Relaxed surfaces of V2Ta2C3 (R-3m)

Miller indices refer to the conventional cell with roughly a = 3.0 Å, c = 28.1 Å. A slab's termination, or an adsorbate's site, needn't be the most stable one. Unless it was free, the lattice is the bulk crystal's, which may come from another functional.

A (10-17) slab (15 C, 10 Ta and 10 V atoms), relaxed in r2SCAN:
35
Lattice="3.0501 0 0 -1.5251 11.4683 0 0 0 24.2823" pbc="T T F"
C 1.525 2.856 7.572
C 0 11.148 7.632
C 1.525 6.069 7.684
Ta 0 1.291 7.764
Ta 0 4.415 7.793
V 1.525 9.889 7.85
V 0 7.372 8.005
V 0 11.304 9.814
C 0 1.157 9.886
Ta 1.525 2.72 9.91
C 0 4.323 9.863
Ta 1.525 5.943 9.966
C 0 7.523 9.981
V 1.525 8.88 10.122
V 0 1.272 11.965
C 1.525 2.586 12.099
Ta 0 4.188 12.105
C 1.525 5.79 12.141
Ta 0 7.392 12.177
C 1.525 8.993 12.183
V 0 10.307 12.317
V 1.525 2.7 14.161
C 0 4.056 14.301
Ta 1.525 5.637 14.316
C 0 7.257 14.419
Ta 1.525 8.86 14.372
C 0 10.422 14.396
V 0 0.276 14.468
V 0 4.207 16.277
V 1.525 1.69 16.432
Ta 0 7.164 16.49
Ta 0 10.288 16.518
C 1.525 5.51 16.598
C 0 0.431 16.651
C 1.525 8.723 16.711

A (0001) slab (6 C, 4 Ta and 4 V atoms), relaxed in r2SCAN:
14
Lattice="3.0501 0 0 -1.5251 2.6415 0 0 0 31.9826" pbc="T T F"
V 0 0 7.479
C 0 1.761 8.429
Ta 1.525 0.881 9.808
C 0 0 11.156
Ta 0 1.761 12.499
C 1.525 0.881 13.833
V 0 0 14.865
V 0 1.761 17.117
C 1.525 0.881 18.15
Ta 0 0 19.484
C 0 1.761 20.827
Ta 1.525 0.881 22.175
C 0 0 23.554
V 0 1.761 24.504

A (1 0 -1 10) slab (18 C, 12 Ta and 12 V atoms), relaxed in r2SCAN:
42
Lattice="3.0501 0 0 0 13.079 0 0 0 25.7492" pbc="T T F"
C 1.525 1.298 7.449
V 0 2.576 7.564
C 1.525 11.198 7.895
Ta 0 12.758 7.858
Ta 0 9.693 8.351
C 1.525 8.088 8.488
V 0 6.868 8.885
C 0 3.168 9.431
V 1.525 4.541 9.438
Ta 1.525 1.582 9.72
C 0 13.038 9.915
Ta 1.525 11.465 10.229
C 0 9.913 10.46
V 1.525 8.599 10.623
V 0 6.292 11.332
C 1.525 4.926 11.406
Ta 0 3.348 11.63
C 1.525 1.776 11.905
Ta 0 0.201 12.133
C 1.525 11.696 12.403
V 0 10.377 12.489
C 0 6.718 13.347
V 1.525 8.037 13.26
Ta 1.525 5.134 13.617
C 0 3.559 13.844
Ta 1.525 1.987 14.12
C 0 0.409 14.343
V 1.525 12.122 14.417
V 0 9.815 15.127
C 1.525 8.501 15.289
Ta 0 6.949 15.52
C 1.525 5.376 15.834
Ta 0 3.753 16.03
V 0 0.794 16.311
C 1.525 2.166 16.319
V 1.525 11.546 16.865
C 0 10.326 17.261
Ta 1.525 8.72 17.398
Ta 1.525 5.656 17.891
C 0 7.216 17.854
V 1.525 2.759 18.186
C 0 4.037 18.3

A (1 0 -1 13) slab (21 C, 14 Ta and 14 V atoms), relaxed in r2SCAN:
49
Lattice="3.0501 0 0 -1.5251 14.9852 0 0 0 27.3804" pbc="T T F"
C 1.525 0.938 7.642
V 0 2.212 7.572
Ta 1.525 14.381 8.261
C 0 12.846 8.497
Ta 1.525 11.418 9.147
V 1.525 4.398 9.202
C 0 3.097 9.346
C 0 9.848 9.487
Ta 1.525 1.552 9.853
V 1.525 8.689 10.033
C 1.525 14.945 10.258
Ta 0 13.421 10.776
V 0 6.476 10.886
C 1.525 5.109 11.05
C 1.525 11.913 11.209
Ta 0 3.558 11.517
V 0 10.63 11.537
C 1.525 2.027 11.993
Ta 0 0.487 12.426
V 1.525 8.431 12.54
C 0 7.093 12.797
C 0 13.939 12.897
Ta 1.525 5.555 13.224
V 1.525 12.643 13.154
C 0 4.035 13.69
Ta 1.525 2.516 14.157
V 0 10.413 14.226
C 1.525 9.117 14.483
C 0 0.978 14.584
V 0 14.625 14.841
Ta 0 7.584 14.955
C 1.525 6.044 15.387
V 1.525 12.426 15.843
Ta 0 4.513 15.864
C 0 11.143 16.171
C 1.525 2.962 16.33
V 0 1.595 16.494
Ta 1.525 9.635 16.604
C 0 8.111 17.122
V 0 14.367 17.348
Ta 1.525 6.519 17.528
C 1.525 13.208 17.893
C 0 4.974 18.034
V 1.525 3.673 18.178
Ta 0 11.638 18.234
C 1.525 10.211 18.883
Ta 0 8.675 19.119
C 1.525 7.133 19.739
V 0 5.859 19.808

A (10-14) slab (15 C, 10 Ta and 10 V atoms), relaxed in r2SCAN:
35
Lattice="3.0501 0 0 0 10.2926 0 0 0 27.2561" pbc="T T F"
V 0 3.094 8.005
C 1.525 4.323 7.968
Ta 0 5.89 8.438
C 1.525 7.451 8.55
Ta 0 8.936 9.088
C 1.525 0.26 9.286
V 0 1.525 9.829
V 1.525 4.029 10.12
C 0 5.327 10.47
Ta 1.525 6.853 10.815
C 0 8.435 11.099
Ta 1.525 10.013 11.533
C 0 1.251 11.873
V 1.525 2.52 12.276
V 0 5.012 12.5
C 1.525 6.259 12.933
Ta 0 7.828 13.244
C 1.525 9.389 13.628
Ta 0 0.657 14.012
C 1.525 2.226 14.323
V 0 3.473 14.756
V 1.525 5.964 14.98
C 0 7.233 15.383
Ta 1.525 8.764 15.723
C 0 0.05 16.157
Ta 1.525 1.632 16.441
C 0 3.158 16.787
V 1.525 4.456 17.137
V 0 6.96 17.427
C 1.525 8.225 17.97
Ta 0 9.841 18.168
C 1.525 1.034 18.706
Ta 0 2.595 18.818
C 1.525 4.162 19.289
V 0 5.39 19.252

A (1 0 -1 16) slab (21 C, 14 Ta and 14 V atoms), relaxed in r2SCAN:
49
Lattice="3.0501 0 0 0 17.0881 0 0 0 26.9901" pbc="T T F"
V 0 1.925 7.586
C 1.525 0.666 7.792
Ta 0 16.283 8.563
C 1.525 14.776 8.948
V 1.525 4.229 8.982
C 0 2.97 9.282
Ta 0 13.415 9.73
Ta 1.525 1.503 9.93
C 1.525 11.88 10.217
V 0 6.478 10.477
C 0 17.043 10.487
C 1.525 5.191 10.738
V 0 10.767 10.858
Ta 1.525 15.583 11.16
Ta 0 3.677 11.389
C 0 14.117 11.718
C 1.525 2.192 12.008
V 1.525 8.682 11.968
V 1.525 12.87 12.19
C 0 7.338 12.272
Ta 0 0.708 12.593
Ta 1.525 5.836 12.874
C 1.525 16.313 13.214
V 0 10.793 13.406
C 0 4.355 13.495
V 0 15.006 13.584
C 1.525 9.486 13.776
Ta 1.525 2.875 14.116
Ta 0 8.003 14.397
C 0 1.373 14.718
V 1.525 12.929 14.8
V 1.525 0.029 15.022
C 1.525 6.519 14.982
C 0 11.682 15.272
Ta 0 5.034 15.601
Ta 1.525 10.216 15.83
V 0 15.032 16.132
C 1.525 3.52 16.252
V 0 2.233 16.513
C 0 8.756 16.503
C 1.525 13.919 16.773
Ta 1.525 7.208 17.06
Ta 0 12.384 17.26
C 0 5.741 17.708
V 1.525 4.482 18.009
C 1.525 11.023 18.042
Ta 0 9.517 18.427
C 1.525 8.045 19.198
V 0 6.786 19.404
